Relaxed structures from a DFT study of these cases:
- a Ga vacancy with added 3 H near the interface of amorphous Al2O3 on amorphous InGaZnO4
- a Ga vacancy near the interface of amorphous Al2O3 on amorphous InGaZnO4

They can include metastable forms and reference structures, such as a clean host or a free molecule. Learned potentials proposed many of the starting structures, and made any amorphous part.

A periodic cell (Al52Ga19In20O158Zn20, net moment 1 μB), relaxed in r2SCAN:
269
Lattice="11 0 0 0 11 0 0 0 25.6374" pbc="T T T"
O 7.589 9.485 0.24
O 0.266 9.903 0.24
Ga 8.281 3.721 0.296
In 2.562 3.937 0.512
Zn 6.864 0.233 0.633
Zn 3.588 0.507 0.691
O 5.711 7.177 0.671
O 8.978 5.302 1.041
Ga 5.686 5.287 1.103
In 10.953 6.115 1.15
In 3.573 7.506 1.099
O 1.378 7.698 1.121
In 9.412 9.077 1.114
O 5.849 3.217 1.182
O 3.829 5.385 1.322
O 3.063 2.182 1.617
O 9.044 2.638 1.599
Zn 10.95 2.856 1.639
O 3.35 9.741 1.558
O 0.396 0.941 1.737
Zn 1.481 9.631 1.837
O 5.629 0.297 2.166
O 0.914 4.428 2.168
O 9.679 7.479 2.537
Ga 5.802 2.066 2.565
O 8.848 10.501 2.615
O 6.412 5.54 2.881
Zn 8.456 5.749 2.907
Ga 10.428 0.276 3.146
O 4.371 7.695 3.103
Ga 2.876 1.978 3.418
In 4.38 9.877 3.425
Zn 8.831 2.8 3.52
O 0.453 9.68 3.506
O 1.138 6.677 3.678
O 7.146 1.941 3.826
O 4.616 2.649 3.886
Zn 5.026 4.669 4.02
Ga 1.352 4.823 3.957
Ga 10.801 7.911 3.959
O 2.944 0.293 4.088
O 9.292 4.511 4.218
Zn 2.952 7.084 4.299
In 6.114 7.344 4.31
O 1.667 2.945 4.358
O 6.171 9.426 4.377
In 7.615 10.908 4.404
O 10.075 1.469 4.471
O 3.22 5.142 4.559
Zn 1.679 10.112 5.018
O 7.986 6.92 5.062
O 3.069 8.8 5.153
Ga 5.723 2.337 5.511
O 6.189 4.146 5.549
Zn 0.087 2.783 5.631
O 0.803 4.803 5.843
O 10.745 8.043 5.753
O 8.948 10.124 5.81
In 8.3 4.988 5.956
O 6.668 0.889 6.084
O 5.116 6.756 6.105
In 2.755 3.932 6.311
O 4.109 2.222 6.535
Zn 0.348 6.444 6.715
In 8.792 8.199 6.695
O 1.013 10.64 6.771
In 3.986 8.249 6.951
In 9.958 0.403 7.083
Zn 2.758 0.81 7.105
O 9.713 2.527 7.109
O 1.464 2.454 7.174
Zn 5.633 5.275 7.354
O 9.479 6.215 7.389
O 4.217 10.328 7.414
O 1.853 7.537 7.598
O 7.47 4.417 7.783
O 7.023 8.759 7.763
In 6.372 10.795 7.811
Ga 0.933 9.135 7.881
O 3.934 4.424 7.98
O 8.367 0.354 8.499
In 8.02 2.537 8.533
Ga 4.324 2.654 8.499
O 10.199 8.908 8.476
O 6.005 1.898 8.635
In 0.216 3.046 8.768
Zn 8.578 5.492 9.038
O 3.276 1.141 9.089
O 4.242 8.224 9.058
O 10.879 0.967 9.235
O 5.925 5.941 9.257
Ga 3.882 10.105 9.338
O 1.982 9.672 9.386
Zn 2.324 7.476 9.567
In 6.369 7.977 9.559
O 9.433 3.779 9.676
O 5.638 10.447 9.949
Zn 1.585 0.497 9.957
O 1.56 3.934 10.072
Ga 10.008 7.947 10.099
O 8.376 7.051 10.187
O 4.482 3.326 10.4
Ga 4.725 5.193 10.389
O 0.524 6.97 10.396
In 9.323 0.21 10.461
Zn 5.908 1.403 10.563
O 7.848 1.738 10.69
O 3.239 6.328 10.809
Ga 2.79 3.026 11.162
O 9.741 9.368 11.31
O 2.061 1.413 11.559
In 9.045 3.047 11.733
In 1.232 5.437 11.672
O 6.1 8.216 11.651
O 3.615 9.324 11.768
Ga 4.36 7.45 11.981
O 5.414 5.775 12.084
Zn 7.417 6.627 12.114
Zn 5.445 10.077 12.19
O 5.235 1.064 12.334
O 10.123 1.094 12.31
O 10.786 3.881 12.367
O 8.109 4.782 12.476
O 2.764 4.167 12.588
Ga 0.88 1.227 12.924
Ga 9.915 8.964 13.124
Ga 2.46 9.148 13.24
O 8.673 7.582 13.353
O 0.693 8.345 13.36
Zn 4.328 4.798 13.492
O 3.348 7.385 13.493
Ga 6.051 1.928 13.703
O 7.914 2.253 13.709
O 0.621 5.686 13.704
O 1.605 10.789 13.774
O 6.39 10.508 13.91
O 5.907 3.746 13.951
Al 7.708 4.152 14.116
Al 0.008 4.099 14.192
O 0.674 2.398 14.31
O 9.636 10.095 14.569
Al 0.7 7.117 14.657
In 9.355 1.169 14.835
O 9.368 3.915 14.923
O 7.382 5.691 15.014
Al 8.508 7.076 15.047
O 3.149 9.291 15.073
O 4.088 5.657 15.312
Al 3.729 7.558 15.329
O 5.372 1.488 15.408
O 10.215 7.433 15.544
O 5.592 7.595 15.457
Al 1.951 10.492 15.515
Al 6.22 10.953 15.668
O 3.044 3.394 15.775
O 2.005 6.842 15.759
Al 5.775 5.839 15.91
O 0.692 4.287 15.982
Al 2.453 5.08 16.042
Al 1.366 2.537 16.055
O 7.857 0.378 16.223
O 8.11 8.448 16.155
Al 9.827 9.117 16.154
O 2.215 1.017 16.259
O 0.525 9.751 16.323
Al 4.62 2.834 16.369
O 10.496 1.959 16.547
Al 9.715 3.673 16.75
O 5.753 4.175 16.733
O 5.534 9.818 16.793
Al 6.518 8.24 16.891
O 8.018 2.894 17.276
O 3.871 7.731 17.343
O 8.954 5.182 17.367
O 6.601 6.405 17.483
Al 7.286 4.51 17.616
Al 7.872 1.237 17.778
O 2.443 5.24 17.832
Al 4.203 9.355 17.841
O 2.763 10.25 17.757
O 4.3 2.011 17.89
O 1.548 2.593 18.036
Al 1.037 9.655 18.011
Al 2.672 1.114 18.091
Al 2.655 6.918 18.302
O 10.084 9.145 18.368
O 10.384 3.558 18.543
O 1.285 8.003 18.527
O 6.473 0.593 18.645
Al 10.878 1.814 18.613
Al 1.145 4.302 18.673
O 6.778 8.575 18.688
O 0.807 0.206 18.829
O 9.293 0.877 18.765
O 0.141 5.786 19.084
Al 9.403 5.076 19.208
Al 7.189 6.85 19.16
Al 10.622 7.492 19.155
Al 5.114 1.594 19.436
O 7.424 4.796 19.392
O 8.934 6.905 19.452
O 4.563 9.396 19.639
Al 9.466 10.333 19.59
Al 6.389 10.022 19.764
O 3.335 0.977 19.858
O 3.409 6.792 19.911
O 1.909 4.21 20.335
O 0.44 1.917 20.449
O 5.92 6.462 20.376
O 5.941 2.863 20.455
O 8 10.213 20.502
Al 0.965 0.202 20.691
Al 4.814 7.82 20.732
Al 6.133 4.687 20.774
O 2.118 9.804 20.843
O 5.557 0.412 20.864
Al 3.788 10.582 20.899
O 9.705 4.66 20.955
Al 2.933 5.5 20.987
O 0.106 7.575 20.957
O 10.47 10.274 21.023
Al 1.321 2.98 21.474
O 6.169 8.84 21.47
O 4.327 4.628 21.646
Al 6.551 1.704 21.797
Al 10.973 5.689 21.797
Al 1.726 8.274 21.798
O 1.689 6.352 21.977
O 3.591 8.176 22.043
Al 7.585 9.638 22.12
O 8.226 2.324 22.218
O 7.143 4.867 22.312
Al 8.777 4.133 22.372
O 0.981 0.463 22.513
O 2.696 2.438 22.506
O 0.493 4.013 22.624
O 3.86 10.921 22.73
Al 4.122 3.403 22.919
Al 10.59 10.24 22.853
O 6.987 0.12 23.006
O 9.054 9.073 22.961
O 5.599 2.451 23.113
O 9.776 5.982 23.067
Al 2.458 0.833 23.307
O 0.765 8.868 23.264
Al 6.566 5.759 23.737
O 5.006 6.416 23.656
Al 4.152 7.894 23.669
Al 5.34 10.814 23.712
Al 8.655 1.673 23.84
Al 9.258 7.474 23.779
O 9.972 0.506 24.149
O 9.297 3.525 24.143
O 7.566 7.171 24.205
Al 0.083 3.91 24.314
O 5.359 9.121 24.268
O 4.04 3.499 24.686
O 2.806 8.024 24.758
O 2.146 0.512 24.967
Al 5.693 2.662 25.013
Al 1.03 8.39 25.021
O 6.686 4.593 25.101
O 5.166 0.83 25.155
O 7.483 1.948 25.16
O 0.988 5.123 25.195
O 10.254 7.672 25.231
Al 6.562 8.226 25.231
O 0.539 2.547 25.326
Al 0.44 0.725 25.508

A periodic cell (Al52Ga19In20O158Zn20, charge -3), relaxed in r2SCAN:
269
Lattice="11 0 0 0 11 0 0 0 25.6374" pbc="T T T"
O 7.573 9.482 0.242
O 0.271 9.908 0.246
Ga 8.275 3.75 0.3
In 2.553 3.935 0.489
Zn 6.846 0.238 0.588
Zn 3.598 0.51 0.681
O 5.713 7.188 0.682
Ga 5.681 5.293 1.096
O 8.948 5.33 1.075
In 10.932 6.125 1.139
In 3.566 7.504 1.092
O 1.369 7.699 1.115
In 9.407 9.082 1.098
O 5.854 3.217 1.181
O 3.822 5.384 1.298
O 3.351 9.737 1.54
O 3.062 2.192 1.603
O 9.042 2.655 1.588
Zn 10.949 2.862 1.648
O 0.395 0.948 1.731
Zn 1.485 9.625 1.839
O 5.6 0.306 2.12
O 0.894 4.449 2.17
O 9.697 7.495 2.537
Ga 5.815 2.059 2.562
O 8.87 10.479 2.625
O 6.394 5.535 2.879
Zn 8.451 5.777 2.951
Ga 10.446 0.265 3.144
O 4.347 7.693 3.102
Ga 2.878 1.98 3.403
In 4.392 9.876 3.4
Zn 8.82 2.798 3.506
O 0.491 9.691 3.53
O 1.171 6.7 3.693
O 7.156 1.903 3.821
O 4.62 2.633 3.877
O 2.942 0.281 4.036
Zn 5.029 4.65 4.036
Ga 1.353 4.836 3.952
Ga 10.823 7.926 3.956
O 9.278 4.499 4.224
O 1.662 2.946 4.332
In 6.101 7.334 4.297
O 6.204 9.409 4.295
O 10.069 1.482 4.43
Zn 2.973 7.093 4.363
In 7.641 10.894 4.435
O 3.221 5.138 4.549
O 7.977 6.893 5.031
Zn 1.722 10.144 5.065
O 3.118 8.826 5.187
Ga 5.699 2.308 5.531
O 6.205 4.107 5.53
Zn 0.055 2.751 5.627
O 10.715 8.014 5.742
O 0.785 4.797 5.82
O 8.979 10.12 5.825
In 8.28 4.961 5.965
O 6.564 0.795 6.062
O 5.115 6.777 6.102
In 2.728 3.894 6.287
O 4.093 2.215 6.533
Zn 0.318 6.429 6.707
In 8.776 8.19 6.706
O 1.026 10.6 6.814
In 4.037 8.298 6.999
O 1.409 2.425 7.117
O 9.673 2.473 7.104
In 9.968 0.349 7.18
Zn 2.769 0.813 7.27
Zn 5.641 5.336 7.402
O 9.449 6.202 7.378
O 1.855 7.499 7.588
O 4.12 10.327 7.617
O 6.979 8.733 7.741
O 7.449 4.4 7.787
O 3.929 4.492 7.881
Ga 0.98 9.111 7.949
In 6.285 10.795 7.876
O 8.33 0.299 8.526
Ga 4.353 2.762 8.493
O 10.226 8.872 8.48
O 6 1.897 8.613
In 8.028 2.52 8.567
In 0.24 3.02 8.781
O 3.168 1.456 9.144
Zn 8.558 5.475 9.058
O 4.258 8.073 9.081
O 10.864 0.934 9.229
O 5.991 5.939 9.312
O 1.976 9.664 9.448
Zn 2.321 7.161 9.477
In 6.435 7.99 9.619
O 9.465 3.787 9.653
Ga 3.877 9.816 9.689
Zn 1.605 0.488 9.945
O 5.662 10.38 9.935
O 1.64 3.933 9.985
Ga 10.049 7.908 10.118
O 8.403 7.05 10.181
O 4.568 3.406 10.345
O 0.52 6.849 10.36
In 9.304 0.195 10.504
Ga 4.819 5.218 10.509
Zn 5.907 1.425 10.566
O 7.873 1.767 10.668
O 3.276 6.298 10.857
Ga 2.878 2.932 11.053
O 9.748 9.328 11.311
O 2.021 1.399 11.538
In 1.224 5.276 11.67
O 6.102 8.24 11.693
O 3.631 9.378 11.685
In 9.078 3.07 11.767
Ga 4.409 7.426 12.029
O 5.1 1.159 12.216
O 5.426 5.787 12.191
Zn 7.436 6.555 12.189
O 10.095 1.01 12.321
O 10.919 3.682 12.348
Zn 5.489 10.143 12.353
O 2.817 4.06 12.512
O 8.046 4.71 12.464
Ga 0.844 1.29 12.896
Ga 9.899 8.943 13.141
Ga 2.442 9.185 13.211
O 0.689 8.335 13.342
O 8.687 7.54 13.383
Zn 4.35 4.611 13.502
O 3.338 7.49 13.475
Ga 6.042 1.696 13.703
O 7.924 2.194 13.694
O 0.604 5.641 13.673
O 1.593 10.809 13.74
O 5.878 3.575 14.011
O 6.422 10.684 13.954
Al 7.643 4.071 14.076
Al 10.993 4.037 14.15
O 0.629 2.322 14.378
Al 0.697 7.079 14.616
O 9.648 10.059 14.589
In 9.329 1.13 14.842
O 9.352 3.89 14.902
O 7.345 5.645 14.991
Al 8.525 6.998 15.077
O 3.126 9.316 15.084
O 4.07 5.649 15.254
Al 3.707 7.57 15.319
O 5.381 1.456 15.521
O 10.234 7.402 15.54
O 5.567 7.587 15.454
Al 1.914 10.509 15.485
O 2.002 6.832 15.723
Al 6.259 10.923 15.671
O 3.039 3.377 15.778
Al 5.747 5.827 15.885
O 0.69 4.274 15.965
Al 2.454 5.071 16.023
Al 1.353 2.53 16.076
O 8.122 8.383 16.174
Al 9.828 9.083 16.163
O 7.9 0.322 16.288
O 2.193 1.004 16.288
O 0.524 9.747 16.334
Al 4.627 2.817 16.373
O 10.47 1.947 16.59
Al 9.688 3.66 16.726
O 5.708 4.195 16.762
O 5.543 9.795 16.803
Al 6.511 8.221 16.884
O 7.983 2.89 17.272
O 8.92 5.178 17.312
O 3.843 7.729 17.345
O 6.581 6.408 17.473
Al 7.26 4.511 17.6
Al 7.86 1.238 17.791
O 2.46 5.24 17.816
Al 4.196 9.352 17.831
O 2.77 10.268 17.814
O 4.269 2.048 17.936
O 1.535 2.608 18.045
Al 1.038 9.668 18.023
Al 2.66 1.126 18.112
Al 2.636 6.914 18.317
O 10.094 9.163 18.393
O 10.357 3.571 18.532
Al 10.853 1.832 18.601
O 1.302 8.03 18.553
O 6.45 0.599 18.656
Al 1.127 4.332 18.65
O 6.757 8.569 18.693
O 0.788 0.224 18.834
O 9.265 0.907 18.81
O 0.135 5.814 18.954
Al 9.424 5.122 19.142
Al 7.188 6.848 19.144
Al 10.641 7.511 19.232
O 7.415 4.803 19.374
O 8.922 6.915 19.402
Al 5.098 1.598 19.456
O 4.556 9.394 19.646
Al 9.463 10.349 19.598
Al 6.373 10.029 19.748
O 3.317 0.98 19.895
O 3.394 6.785 19.932
O 1.883 4.247 20.339
O 0.434 1.939 20.442
O 5.923 6.468 20.379
O 5.958 2.864 20.464
O 7.983 10.195 20.488
Al 0.947 0.227 20.695
Al 4.806 7.82 20.729
Al 6.158 4.693 20.765
O 5.555 0.415 20.88
O 9.738 4.759 20.906
O 2.073 9.804 20.852
Al 3.749 10.554 20.902
Al 2.917 5.511 21.042
O 0.076 7.579 20.975
O 10.425 10.371 21.052
Al 1.279 3.019 21.468
O 6.156 8.835 21.504
O 4.348 4.633 21.646
Al 10.991 5.861 21.725
Al 1.649 8.206 21.749
Al 6.579 1.718 21.796
O 3.576 8.21 22.024
O 1.753 6.293 22.119
Al 7.581 9.646 22.108
O 8.259 2.365 22.233
O 7.185 4.883 22.305
Al 8.878 4.218 22.359
O 0.976 0.484 22.528
O 2.671 2.481 22.515
O 0.363 3.95 22.62
O 3.843 10.941 22.728
Al 10.591 10.252 22.846
Al 4.125 3.41 22.904
O 6.99 0.133 22.998
O 9.04 9.099 22.981
O 5.607 2.464 23.108
O 9.774 5.981 23.061
Al 2.451 0.864 23.301
O 0.751 8.877 23.273
Al 4.132 7.91 23.643
Al 6.576 5.766 23.715
O 5.023 6.449 23.664
Al 5.336 10.822 23.677
Al 9.264 7.488 23.756
Al 8.681 1.726 23.851
O 9.979 0.535 24.178
O 9.287 3.556 24.207
O 7.574 7.175 24.206
Al 0.079 3.919 24.316
O 5.345 9.137 24.267
O 4.046 3.505 24.678
O 2.811 8.036 24.765
O 2.149 0.53 24.967
Al 5.697 2.669 24.999
Al 1.031 8.398 25.007
O 5.16 0.838 25.127
O 6.676 4.607 25.098
O 7.476 1.952 25.156
O 0.98 5.134 25.196
O 10.244 7.676 25.227
Al 6.547 8.224 25.212
O 0.561 2.567 25.342
Al 0.441 0.735 25.502

A periodic cell (Al52Ga19In20O158Zn20, charge +2, net moment 1 μB), relaxed in r2SCAN:
269
Lattice="11 0 0 0 11 0 0 0 25.6374" pbc="T T T"
O 7.563 9.473 0.226
Ga 8.289 3.732 0.299
O 0.269 9.915 0.255
In 2.572 3.928 0.501
Zn 6.931 0.244 0.644
Zn 3.543 0.513 0.659
O 5.702 7.182 0.659
In 9.403 9.076 1.035
Ga 5.693 5.293 1.056
O 8.986 5.295 1.087
In 10.955 6.13 1.148
In 3.577 7.494 1.058
O 1.39 7.709 1.139
O 5.855 3.211 1.17
O 3.841 5.366 1.334
O 3.115 2.17 1.648
O 9.072 2.622 1.586
Zn 10.969 2.887 1.624
O 3.346 9.807 1.611
O 0.433 0.972 1.752
Zn 1.471 9.63 1.829
O 0.942 4.441 2.175
O 5.841 0.25 2.355
Ga 5.785 2.083 2.548
O 9.651 7.529 2.518
O 8.815 10.578 2.468
O 6.407 5.529 2.848
Zn 8.468 5.792 2.926
Ga 10.387 0.285 3.076
O 4.315 7.678 3.072
Ga 2.853 1.965 3.431
Zn 8.849 2.834 3.475
O 0.419 9.714 3.495
In 4.289 9.854 3.487
O 1.04 6.677 3.716
O 7.15 2.068 3.817
O 4.603 2.65 3.895
Zn 4.989 4.659 3.914
Ga 10.742 7.97 3.944
Ga 1.33 4.835 3.959
In 7.387 10.874 4.093
O 2.946 0.34 4.249
O 9.426 4.493 4.205
Zn 2.867 7.086 4.19
In 6.06 7.284 4.245
O 1.679 2.974 4.379
O 10.122 1.435 4.495
O 6.035 9.347 4.478
O 3.225 5.168 4.557
O 7.974 6.841 4.929
Zn 1.601 10.128 5.035
O 2.957 8.775 5.105
Ga 5.794 2.382 5.439
O 6.22 4.198 5.486
O 8.771 10.013 5.457
Zn 0.144 2.896 5.638
O 10.701 8.13 5.755
O 6.647 0.859 5.936
O 0.868 4.85 5.895
In 8.362 4.944 5.894
O 5.163 6.778 6.128
In 2.813 3.972 6.306
In 9.801 0.475 6.458
In 8.693 8.171 6.511
O 4.223 2.326 6.603
Zn 0.354 6.518 6.666
O 0.867 10.698 6.755
In 3.894 8.213 6.866
Zn 2.797 0.849 7.019
O 9.799 2.553 7.057
O 1.575 2.461 7.167
Zn 5.781 5.265 7.212
O 9.47 6.256 7.286
O 4.201 10.315 7.277
O 1.765 7.627 7.608
In 6.413 10.735 7.62
O 7.524 4.391 7.74
O 7.075 8.724 7.728
Ga 0.846 9.242 7.915
O 4.044 4.549 7.974
O 8.48 0.346 8.129
In 8.121 2.495 8.481
Ga 4.465 2.557 8.511
O 6.134 1.772 8.649
O 10.197 9.018 8.727
In 0.29 2.955 8.765
Zn 8.739 5.476 8.931
O 4.219 8.169 8.967
O 3.376 1.058 9.083
Ga 3.933 10.105 9.168
O 2.032 9.671 9.376
O 6.053 5.85 9.463
In 6.328 7.998 9.518
O 0.01 1.073 9.6
O 9.484 3.754 9.639
Zn 2.252 7.536 9.572
Ga 4.367 5.191 9.733
O 5.73 10.248 9.803
O 1.725 3.843 10.001
In 9.422 10.841 9.956
Zn 1.719 0.456 10.083
O 8.443 7.02 10.125
O 4.518 3.396 10.25
Ga 10.07 7.895 10.285
O 0.556 6.852 10.408
Zn 6.179 1.086 10.538
O 8.107 1.427 10.569
O 3.289 6.305 10.747
Ga 2.978 2.935 11.158
Zn 7.178 5.958 11.356
O 9.857 9.392 11.411
In 1.144 5.186 11.574
O 6.001 7.513 11.576
O 2.265 1.339 11.692
In 9.09 2.859 11.685
O 3.541 9.329 11.824
Ga 4.23 7.487 11.904
O 5.154 1.365 12.138
O 10.931 3.442 12.306
O 8.056 4.621 12.298
O 2.801 4.148 12.507
Zn 4.762 10.553 12.545
O 10.196 0.824 12.753
Ga 0.944 1.457 12.939
Ga 10.59 9.922 13.1
O 0.66 8.326 13.327
Ga 2.399 9.028 13.329
O 7.375 9.274 13.253
O 0.449 5.598 13.517
O 3.381 7.316 13.476
Ga 5.953 2.05 13.635
O 7.81 2.24 13.617
O 7.386 8.184 13.695
O 5.821 3.887 13.831
O 1.38 10.709 13.787
Zn 3.967 4.458 13.898
Al 7.686 4.183 13.991
O 6.024 10.531 13.996
Al 0.004 4.001 14.11
O 0.971 2.527 14.353
Al 0.562 6.999 14.517
O 9.508 10.029 14.58
In 9.229 1.15 14.839
O 9.355 3.817 14.81
O 7.406 5.646 15.012
O 3.115 9.28 15.054
O 5.282 1.58 15.353
O 4.05 5.685 15.416
O 10.095 7.244 15.439
Al 3.685 7.528 15.362
O 5.572 7.599 15.488
O 1.907 6.809 15.601
Al 6.075 0.026 15.725
Al 1.903 10.427 15.653
O 3.043 3.463 15.762
Al 5.78 5.818 15.872
O 0.613 4.304 16.002
Al 9.794 8.968 15.959
Al 1.355 2.537 16.094
Al 2.343 5.126 16.108
Al 8.563 6.533 16.085
O 7.737 0.384 16.201
O 2.208 1.015 16.252
O 0.432 9.63 16.35
O 10.485 1.921 16.444
O 8.184 8.307 16.397
Al 4.559 2.836 16.452
Al 9.755 3.611 16.677
O 5.719 4.163 16.751
O 5.449 9.825 16.816
Al 6.483 8.291 16.906
O 8.034 2.856 17.224
O 8.936 5.178 17.18
O 3.807 7.689 17.335
O 6.742 6.379 17.398
Al 7.255 4.397 17.622
O 2.664 10.179 17.649
Al 7.848 1.203 17.787
O 4.239 1.97 17.924
O 2.422 5.245 17.859
Al 4.122 9.318 17.869
O 1.503 2.611 18.021
Al 2.583 1.057 18.134
Al 0.914 9.591 18.089
Al 2.658 6.891 18.409
O 10.294 3.538 18.497
O 6.436 0.575 18.637
O 1.313 7.97 18.604
O 10.159 9.125 18.613
O 9.283 0.847 18.745
Al 10.847 1.816 18.667
Al 1.105 4.321 18.704
O 6.683 8.532 18.696
O 0.837 0.238 18.809
O 0.081 5.769 18.951
Al 7.183 6.84 19.161
O 7.472 4.728 19.35
Al 9.416 5.066 19.257
Al 10.648 7.47 19.332
O 8.909 6.859 19.376
Al 5.069 1.536 19.479
O 4.499 9.356 19.64
Al 9.434 10.34 19.668
Al 6.332 9.99 19.793
O 3.296 0.891 19.87
O 3.426 6.734 19.981
O 5.922 6.396 20.335
O 0.433 1.945 20.437
O 1.876 4.24 20.364
O 5.953 2.813 20.456
O 7.944 10.204 20.506
Al 0.943 0.221 20.72
Al 4.815 7.768 20.75
Al 6.144 4.633 20.788
O 5.524 0.364 20.875
O 2.024 9.774 20.852
O 9.76 4.703 20.969
Al 3.717 10.48 20.953
Al 2.933 5.475 21.104
O 0.07 7.494 21.055
O 10.4 10.423 21.095
O 6.176 8.782 21.448
Al 1.29 2.996 21.5
O 4.371 4.585 21.658
Al 6.577 1.662 21.814
Al 0.039 5.785 21.842
Al 1.637 8.188 21.792
O 3.587 8.264 22.013
Al 7.569 9.616 22.133
O 8.245 2.341 22.248
O 1.805 6.293 22.183
O 7.17 4.861 22.303
Al 8.848 4.191 22.404
O 0.977 0.51 22.531
O 2.692 2.458 22.506
O 0.442 3.985 22.652
O 3.844 10.933 22.762
Al 4.138 3.373 22.926
Al 10.585 10.261 22.877
O 6.967 0.103 23.001
O 9.042 9.081 22.986
O 5.598 2.392 23.132
O 9.768 5.927 23.118
Al 2.453 0.86 23.311
O 0.758 8.894 23.288
O 5.011 6.45 23.615
Al 4.13 7.92 23.634
Al 6.565 5.765 23.709
Al 5.332 10.832 23.734
Al 9.265 7.465 23.76
Al 8.692 1.715 23.863
O 9.986 0.528 24.2
O 9.307 3.527 24.207
O 7.568 7.168 24.194
Al 0.092 3.936 24.339
O 5.347 9.129 24.252
O 4.056 3.474 24.696
O 2.817 8.057 24.771
O 2.134 0.522 24.969
Al 5.705 2.636 25.017
Al 1.035 8.404 25.013
O 6.688 4.607 25.096
O 5.189 0.803 25.232
O 7.49 1.945 25.172
O 1.003 5.143 25.22
O 10.266 7.664 25.224
Al 6.545 8.221 25.197
O 0.586 2.575 25.349
Al 0.434 0.743 25.507
